Relaxed surfaces of La2CoHfO6 (P21/c)

Miller indices refer to the conventional cell with roughly a = 8.1 Å, b = 5.7 Å, c = 5.8 Å, beta = 90.3°. A slab's termination, or an adsorbate's site, needn't be the most stable one. Unless it was free, the lattice is the bulk crystal's, which may come from another functional.

A (11-1) slab with O2H added as an adsorbate (Co12HHf12La24O74, net moment 1 μB), relaxed in r2SCAN+U with the first 34 atoms held:
123
Lattice="8.0366 0 0 0.4441 18.3822 0 0 0 26.4134" pbc="T T F"
O 6.053 0.544 6.738
O 2.258 9.735 6.738
O 1.838 6.46 7.161
O 6.076 15.651 7.16
La 7.781 1.839 7.549
La 3.985 11.029 7.549
O 1.906 0.808 7.617
O 6.146 10 7.622
La 4.124 1.718 7.654
La 0.328 10.909 7.654
O 6.712 6.163 7.794
O 4.396 7.74 7.762
O 2.916 15.354 7.793
O 0.599 16.932 7.762
O 5.836 3.261 7.959
Hf 2.4 8.11 7.986
O 2.04 12.452 7.959
Hf 6.64 17.301 7.986
Hf 6.334 8.033 8.21
Hf 2.538 17.225 8.209
O 2.693 3.72 8.27
O 6.933 12.912 8.27
La 4.478 5.262 8.582
La 0.683 14.453 8.584
O 0.325 8.587 8.656
O 4.564 17.779 8.656
La 0.692 5.37 8.761
La 4.933 14.56 8.761
O 6.794 0.68 9.296
O 2.997 9.871 9.296
O 0.197 3.18 9.734
O 2.652 6.854 9.731
O 4.437 12.372 9.734
O 6.892 16.045 9.731
Co 2.239 2.74 9.927
Co 6.475 11.932 9.935
Co 6.197 2.735 9.963
Co 2.395 11.919 9.963
O 4.209 2.128 10.131
O 0.384 11.328 10.138
O 6.031 7.822 10.189
O 2.241 17.036 10.178
O 5.642 4.718 10.604
O 1.838 13.963 10.61
La 3.865 0.006 11.063
La 8.116 9.214 11.124
O 4.471 15.363 11.137
O 2.468 4.381 11.216
O 0.22 6.097 11.197
La 4.129 9.24 11.214
O 6.74 13.595 11.242
La 8.43 18.378 11.154
O 1.789 1.436 11.455
O 6.003 10.657 11.493
Hf 2.267 6.401 11.707
Hf 6.25 6.373 11.731
Hf 2.477 15.565 11.703
Hf 6.516 15.558 11.713
O 2.71 11.364 11.939
O 6.466 2.094 12.066
O 4.266 6.684 12.242
O 2.022 8.373 12.195
O 0.477 15.936 12.248
O 6.253 17.607 12.203
La 0.39 3.609 12.278
La 4.626 12.75 12.269
La 4.305 3.523 12.411
La 0.546 12.651 12.459
O 6.8 7.945 12.908
O 3.026 17.182 12.877
O 6.422 4.896 13.262
O 0.305 10.529 13.316
O 2.74 14.203 13.264
Co 6.062 0.776 13.403
O 4.139 1.34 13.377
Co 2.08 0.88 13.451
Co 6.34 10.114 13.495
O 0.019 0.492 13.643
O 1.88 5.783 13.624
Co 2.273 10.123 13.557
O 5.986 15.052 13.609
O 4.289 9.749 13.73
O 1.738 2.9 14.004
O 6.072 12.223 13.998
La 3.987 7.513 14.696
La 8.352 16.628 14.712
O 4.163 4.273 14.821
La 0.234 7.328 14.833
O 0.391 13.892 14.806
La 4.48 16.572 14.807
O 6.282 18.28 15.034
O 1.959 8.903 15.108
O 2.387 11.844 15.224
Hf 2.435 13.846 15.182
Hf 6.168 4.646 15.257
O 2.242 0.258 15.354
Hf 2.169 4.565 15.405
O 6.535 9.548 15.408
Hf 6.424 13.747 15.391
O 0.123 4.682 15.47
O 4.375 13.878 15.65
O 5.971 6.524 15.829
O 2.308 15.801 15.849
La 0.329 1.766 15.893
La 4.071 1.669 15.951
O 6.199 2.763 16.006
La 4.588 10.941 15.957
O 6.607 15.704 16.134
O 2.419 6.382 16.224
La 0.379 10.7 16.16
O 2.24 2.979 16.682
O 6.601 12.225 16.674
O 4.291 8.714 16.808
Co 6.219 8.267 16.908
O 0.449 17.958 16.908
O 8.169 8.313 17.04
Co 6.509 17.441 17.018
Co 2.485 17.48 16.964
Co 2.248 8.254 17.096
O 4.538 17.799 17.074
O 1.871 10.034 18.034
O 2.922 11.076 18.094
H 3.188 10.989 19.017

A (11-1) slab with O2H added as an adsorbate (Co12HHf12La24O74, net moment 1 μB), relaxed in r2SCAN+U with the first 34 atoms held:
123
Lattice="8.0366 0 0 0.4441 18.3822 0 0 0 26.4134" pbc="T T F"
O 6.053 0.544 6.738
O 2.258 9.735 6.738
O 1.838 6.46 7.161
O 6.076 15.651 7.16
La 7.781 1.839 7.549
La 3.985 11.029 7.549
O 1.906 0.808 7.617
O 6.146 10 7.622
La 4.124 1.718 7.654
La 0.328 10.909 7.654
O 6.712 6.163 7.794
O 4.396 7.74 7.762
O 2.916 15.354 7.793
O 0.599 16.932 7.762
O 5.836 3.261 7.959
Hf 2.4 8.11 7.986
O 2.04 12.452 7.959
Hf 6.64 17.301 7.986
Hf 6.334 8.033 8.21
Hf 2.538 17.225 8.209
O 2.693 3.72 8.27
O 6.933 12.912 8.27
La 4.478 5.262 8.582
La 0.683 14.453 8.584
O 0.325 8.587 8.656
O 4.564 17.779 8.656
La 0.692 5.37 8.761
La 4.933 14.56 8.761
O 6.794 0.68 9.296
O 2.997 9.871 9.296
O 0.197 3.18 9.734
O 2.652 6.854 9.731
O 4.437 12.372 9.734
O 6.892 16.045 9.731
Co 2.221 2.746 9.927
Co 6.478 11.939 9.941
Co 6.194 2.726 9.956
Co 2.397 11.926 9.964
O 4.179 2.141 10.134
O 0.39 11.328 10.143
O 6.041 7.84 10.189
O 2.229 17.05 10.185
O 5.643 4.757 10.595
O 1.832 13.959 10.617
La 3.882 0.02 11.088
La 8.125 9.217 11.111
O 4.462 15.333 11.148
La 7.93 0.048 11.21
O 0.229 6.118 11.203
La 4.133 9.246 11.203
O 2.484 4.392 11.253
O 6.74 13.58 11.255
O 1.781 1.472 11.508
O 6.018 10.651 11.503
Hf 2.273 6.396 11.708
Hf 6.257 6.378 11.708
Hf 2.461 15.591 11.699
Hf 6.509 15.578 11.717
O 6.506 2.149 11.942
O 2.701 11.351 11.958
O 4.276 6.716 12.227
O 2.015 8.387 12.204
O 6.237 17.57 12.199
La 0.368 3.579 12.26
La 4.624 12.781 12.27
O 0.47 15.921 12.276
La 4.344 3.5 12.405
La 0.553 12.669 12.448
O 6.786 7.966 12.908
O 3.038 17.189 12.876
O 6.448 4.927 13.265
O 2.72 14.203 13.261
O 4.131 1.39 13.442
O 0.327 10.52 13.391
Co 2.085 0.914 13.483
Co 6.06 0.851 13.497
Co 6.326 10.109 13.492
Co 2.284 10.125 13.556
O 5.98 15.008 13.625
O 0.027 0.519 13.721
O 1.918 5.883 13.67
O 4.26 9.712 13.719
O 6.014 12.161 14.023
O 1.696 2.975 14.067
La 4.035 7.462 14.63
La 8.285 16.656 14.732
O 4.168 4.414 14.828
La 0.217 7.343 14.776
O 0.368 13.775 14.835
La 4.476 16.6 14.789
O 2.007 8.938 15.129
Hf 6.19 4.661 15.247
O 2.392 11.822 15.195
Hf 2.417 13.849 15.173
O 6.23 18.173 15.151
O 2.273 0.263 15.382
Hf 2.171 4.575 15.423
O 6.498 9.503 15.415
Hf 6.391 13.743 15.406
O 0.136 4.827 15.533
O 4.345 13.807 15.678
O 5.989 6.56 15.816
O 2.281 15.789 15.831
La 0.355 1.732 15.916
O 6.228 2.767 15.922
La 4.557 10.953 15.935
La 4.105 1.611 16.013
La 0.326 10.773 16.07
O 6.6 15.631 16.196
O 2.44 6.471 16.27
O 2.271 3.01 16.698
O 6.561 12.192 16.685
O 4.246 8.656 16.848
Co 6.219 8.221 16.917
O 0.456 17.932 16.931
O 0.208 8.345 17.02
Co 2.241 8.257 17.011
Co 2.471 17.44 16.988
Co 6.467 17.384 17.068
O 4.488 17.774 17.161
O 1.866 10.026 17.925
O 2.939 11.026 18.097
H 3.17 10.883 19.023

A (11-1) slab with O2H added as an adsorbate (Co12HHf12La24O74, net moment 1 μB), relaxed in r2SCAN+U with the first 34 atoms held:
123
Lattice="8.0366 0 0 0.4441 18.3822 0 0 0 26.4134" pbc="T T F"
O 6.053 0.544 6.738
O 2.258 9.735 6.738
O 1.838 6.46 7.161
O 6.076 15.651 7.16
La 7.781 1.839 7.549
La 3.985 11.029 7.549
O 1.906 0.808 7.617
O 6.146 10 7.622
La 4.124 1.718 7.654
La 0.328 10.909 7.654
O 6.712 6.163 7.794
O 4.396 7.74 7.762
O 2.916 15.354 7.793
O 0.599 16.932 7.762
O 5.836 3.261 7.959
Hf 2.4 8.11 7.986
O 2.04 12.452 7.959
Hf 6.64 17.301 7.986
Hf 6.334 8.033 8.21
Hf 2.538 17.225 8.209
O 2.693 3.72 8.27
O 6.933 12.912 8.27
La 4.478 5.262 8.582
La 0.683 14.453 8.584
O 0.325 8.587 8.656
O 4.564 17.779 8.656
La 0.692 5.37 8.761
La 4.933 14.56 8.761
O 6.794 0.68 9.296
O 2.997 9.871 9.296
O 0.197 3.18 9.734
O 2.652 6.854 9.731
O 4.437 12.372 9.734
O 6.892 16.045 9.731
Co 2.232 2.747 9.932
Co 6.484 11.94 9.943
Co 6.198 2.733 9.955
Co 2.391 11.927 9.965
O 4.186 2.142 10.13
O 0.4 11.328 10.14
O 6.036 7.844 10.185
O 2.226 17.041 10.183
O 5.64 4.776 10.598
O 1.837 13.932 10.621
La 3.878 0.028 11.087
La 8.14 9.201 11.089
O 4.46 15.327 11.14
La 7.931 0.052 11.207
O 2.483 4.397 11.234
O 0.225 6.142 11.196
La 4.144 9.227 11.192
O 6.733 13.583 11.238
O 1.783 1.467 11.493
O 6.032 10.645 11.516
Hf 2.275 6.397 11.712
Hf 6.256 6.39 11.724
Hf 2.464 15.585 11.698
Hf 6.506 15.589 11.712
O 6.503 2.155 11.938
O 2.694 11.311 12.042
O 4.275 6.737 12.245
O 2.034 8.399 12.161
O 6.233 17.57 12.2
La 0.369 3.591 12.256
La 4.647 12.793 12.29
O 0.469 15.904 12.269
La 4.347 3.506 12.403
La 0.528 12.707 12.466
O 6.79 8.015 12.887
O 3.032 17.177 12.875
O 6.446 4.932 13.261
O 2.724 14.185 13.251
O 4.128 1.386 13.428
O 0.445 10.53 13.38
Co 2.083 0.92 13.479
Co 6.064 0.859 13.493
Co 2.29 10.136 13.545
Co 6.364 10.132 13.478
O 1.884 5.861 13.645
O 5.958 14.992 13.6
O 0.03 0.52 13.709
O 4.155 9.792 13.725
O 6.153 12.177 13.949
O 1.686 2.964 14.055
La 3.992 7.492 14.689
La 8.323 16.669 14.737
O 4.161 4.389 14.817
La 0.213 7.352 14.817
O 0.387 13.863 14.796
La 4.495 16.617 14.781
O 1.974 9.004 15.018
O 6.245 18.186 15.147
Hf 6.178 4.667 15.243
Hf 2.43 13.861 15.179
O 6.487 9.539 15.347
O 2.363 11.856 15.308
O 2.271 0.26 15.374
Hf 2.16 4.582 15.412
Hf 6.423 13.755 15.382
O 0.121 4.809 15.529
O 4.377 13.769 15.608
O 5.972 6.569 15.794
La 0.348 1.742 15.911
O 6.219 2.77 15.927
O 2.324 15.792 15.851
La 4.098 1.629 16.001
La 4.555 10.978 15.992
La 0.343 10.737 16.142
O 2.417 6.47 16.211
O 6.602 15.643 16.172
O 2.262 3.012 16.689
O 6.572 12.211 16.668
O 4.303 8.74 16.828
Co 6.219 8.247 16.904
O 0.468 17.934 16.929
O 8.184 8.391 16.993
Co 2.491 17.455 16.994
Co 2.273 8.3 17.096
Co 6.478 17.398 17.057
O 4.502 17.79 17.156
O 1.896 10.065 18.014
O 2.96 11.083 18.148
H 3.23 10.932 19.061

A (11-1) slab with O2H added as an adsorbate (Co12HHf12La24O74, net moment 1 μB), relaxed in r2SCAN+U with the first 34 atoms held:
123
Lattice="8.0366 0 0 0.4441 18.3822 0 0 0 26.4134" pbc="T T F"
O 6.053 0.544 6.738
O 2.258 9.735 6.738
O 1.838 6.46 7.161
O 6.076 15.651 7.16
La 7.781 1.839 7.549
La 3.985 11.029 7.549
O 1.906 0.808 7.617
O 6.146 10 7.622
La 4.124 1.718 7.654
La 0.328 10.909 7.654
O 6.712 6.163 7.794
O 4.396 7.74 7.762
O 2.916 15.354 7.793
O 0.599 16.932 7.762
O 5.836 3.261 7.959
Hf 2.4 8.11 7.986
O 2.04 12.452 7.959
Hf 6.64 17.301 7.986
Hf 6.334 8.033 8.21
Hf 2.538 17.225 8.209
O 2.693 3.72 8.27
O 6.933 12.912 8.27
La 4.478 5.262 8.582
La 0.683 14.453 8.584
O 0.325 8.587 8.656
O 4.564 17.779 8.656
La 0.692 5.37 8.761
La 4.933 14.56 8.761
O 6.794 0.68 9.296
O 2.997 9.871 9.296
O 0.197 3.18 9.734
O 2.652 6.854 9.731
O 4.437 12.372 9.734
O 6.892 16.045 9.731
Co 2.23 2.745 9.935
Co 6.478 11.937 9.94
Co 6.195 2.726 9.954
Co 2.398 11.925 9.963
O 4.182 2.139 10.133
O 0.389 11.329 10.142
O 6.036 7.838 10.191
O 2.23 17.049 10.185
O 5.639 4.758 10.596
O 1.834 13.961 10.617
La 3.883 0.021 11.085
La 8.128 9.221 11.116
O 4.463 15.331 11.149
La 7.928 0.042 11.208
O 0.229 6.108 11.208
La 4.123 9.255 11.217
O 2.481 4.391 11.253
O 6.745 13.581 11.252
O 1.777 1.468 11.501
O 6.008 10.65 11.499
Hf 2.271 6.392 11.702
Hf 6.253 6.381 11.707
Hf 2.462 15.591 11.699
Hf 6.51 15.575 11.716
O 6.498 2.143 11.94
O 2.712 11.355 11.949
O 4.272 6.716 12.241
O 2.013 8.376 12.227
O 6.232 17.566 12.205
La 0.361 3.573 12.255
La 4.621 12.786 12.255
O 0.471 15.921 12.277
La 4.347 3.501 12.408
La 0.559 12.666 12.446
O 6.815 7.961 12.894
O 3.038 17.191 12.874
O 6.438 4.918 13.264
O 2.73 14.203 13.266
O 4.126 1.39 13.442
O 0.307 10.533 13.374
Co 2.079 0.916 13.481
Co 6.06 0.85 13.495
Co 6.33 10.109 13.482
Co 2.275 10.13 13.587
O 5.974 15.005 13.624
O 0.026 0.509 13.716
O 1.927 5.89 13.68
O 4.275 9.699 13.751
O 6 12.164 14.025
O 1.668 2.965 14.072
La 3.94 7.452 14.63
La 8.297 16.652 14.732
O 4.157 4.398 14.835
La 0.226 7.345 14.752
O 0.376 13.795 14.828
La 4.484 16.618 14.774
Hf 6.176 4.67 15.242
O 1.953 8.901 15.202
O 2.381 11.816 15.225
Hf 2.426 13.847 15.177
O 6.238 18.188 15.155
O 2.273 0.259 15.377
Hf 2.156 4.573 15.446
O 6.553 9.506 15.379
Hf 6.401 13.745 15.396
O 0.118 4.854 15.528
O 4.351 13.761 15.697
O 5.957 6.596 15.779
O 2.302 15.786 15.83
La 0.344 1.72 15.912
O 6.226 2.778 15.912
La 4.589 10.983 15.911
La 4.097 1.621 16.008
La 0.359 10.749 16.116
O 6.594 15.636 16.185
O 2.448 6.419 16.3
O 2.253 2.995 16.704
O 6.599 12.191 16.673
Co 6.196 8.222 16.86
O 4.429 8.7 16.903
O 0.464 17.919 16.93
Co 2.482 17.438 16.988
Co 2.298 8.225 17.107
Co 6.467 17.385 17.065
O 7.961 8.276 17.155
O 4.49 17.779 17.158
O 1.875 9.93 17.994
O 2.929 10.966 18.08
H 3.236 10.821 18.983

A (11-1) slab with O2H added as an adsorbate (Co12HHf12La24O74, net moment 1 μB), relaxed in r2SCAN+U with the first 34 atoms held:
123
Lattice="8.0366 0 0 0.4441 18.3822 0 0 0 26.4134" pbc="T T F"
O 6.053 0.544 6.738
O 2.258 9.735 6.738
O 1.838 6.46 7.161
O 6.076 15.651 7.16
La 7.781 1.839 7.549
La 3.985 11.029 7.549
O 1.906 0.808 7.617
O 6.146 10 7.622
La 4.124 1.718 7.654
La 0.328 10.909 7.654
O 6.712 6.163 7.794
O 4.396 7.74 7.762
O 2.916 15.354 7.793
O 0.599 16.932 7.762
O 5.836 3.261 7.959
Hf 2.4 8.11 7.986
O 2.04 12.452 7.959
Hf 6.64 17.301 7.986
Hf 6.334 8.033 8.21
Hf 2.538 17.225 8.209
O 2.693 3.72 8.27
O 6.933 12.912 8.27
La 4.478 5.262 8.582
La 0.683 14.453 8.584
O 0.325 8.587 8.656
O 4.564 17.779 8.656
La 0.692 5.37 8.761
La 4.933 14.56 8.761
O 6.794 0.68 9.296
O 2.997 9.871 9.296
O 0.197 3.18 9.734
O 2.652 6.854 9.731
O 4.437 12.372 9.734
O 6.892 16.045 9.731
Co 2.23 2.745 9.935
Co 6.478 11.938 9.94
Co 6.195 2.726 9.953
Co 2.399 11.926 9.963
O 4.182 2.14 10.133
O 0.389 11.329 10.141
O 6.036 7.838 10.19
O 2.229 17.05 10.184
O 5.64 4.758 10.595
O 1.836 13.962 10.617
La 3.883 0.021 11.086
La 8.129 9.222 11.116
O 4.463 15.333 11.146
La 7.928 0.042 11.21
O 0.229 6.109 11.206
La 4.123 9.256 11.216
O 2.482 4.39 11.252
O 6.744 13.581 11.253
O 1.777 1.468 11.501
O 6.008 10.651 11.499
Hf 2.271 6.392 11.701
Hf 6.253 6.381 11.707
Hf 2.463 15.592 11.697
Hf 6.51 15.575 11.717
O 6.5 2.143 11.94
O 2.711 11.354 11.947
O 4.273 6.714 12.24
O 2.014 8.376 12.23
O 6.23 17.565 12.206
La 0.361 3.573 12.254
La 4.622 12.786 12.257
O 0.471 15.92 12.277
La 4.347 3.501 12.407
La 0.559 12.667 12.449
O 6.815 7.96 12.896
O 3.037 17.193 12.872
O 6.439 4.917 13.262
O 2.737 14.208 13.265
O 4.127 1.389 13.442
O 0.305 10.531 13.366
Co 2.08 0.917 13.481
Co 6.06 0.852 13.495
Co 6.333 10.11 13.483
Co 2.274 10.133 13.586
O 5.971 15.004 13.624
O 0.026 0.507 13.714
O 1.926 5.889 13.677
O 4.277 9.704 13.753
O 6.001 12.166 14.026
O 1.666 2.965 14.072
La 3.941 7.454 14.627
La 8.298 16.651 14.736
O 4.157 4.393 14.834
La 0.23 7.343 14.75
O 0.376 13.807 14.827
La 4.485 16.624 14.774
Hf 6.177 4.671 15.242
O 1.951 8.908 15.203
O 2.375 11.818 15.193
Hf 2.428 13.85 15.173
O 6.238 18.189 15.157
O 2.275 0.26 15.377
Hf 2.157 4.571 15.444
O 6.556 9.515 15.385
Hf 6.402 13.747 15.398
O 0.119 4.858 15.528
O 4.35 13.751 15.703
O 5.955 6.596 15.773
O 2.306 15.788 15.829
La 0.344 1.719 15.912
O 6.228 2.781 15.917
La 4.588 10.988 15.905
La 4.1 1.623 16.009
La 0.366 10.751 16.123
O 6.59 15.636 16.188
O 2.451 6.42 16.296
O 2.252 2.997 16.704
O 6.605 12.193 16.674
Co 6.198 8.223 16.855
O 4.425 8.705 16.895
O 0.463 17.919 16.929
Co 2.484 17.441 16.988
Co 2.306 8.222 17.106
Co 6.466 17.388 17.066
O 7.96 8.258 17.151
O 4.492 17.783 17.161
O 1.862 9.912 18.01
O 2.874 10.992 18.042
H 3.104 10.982 18.978
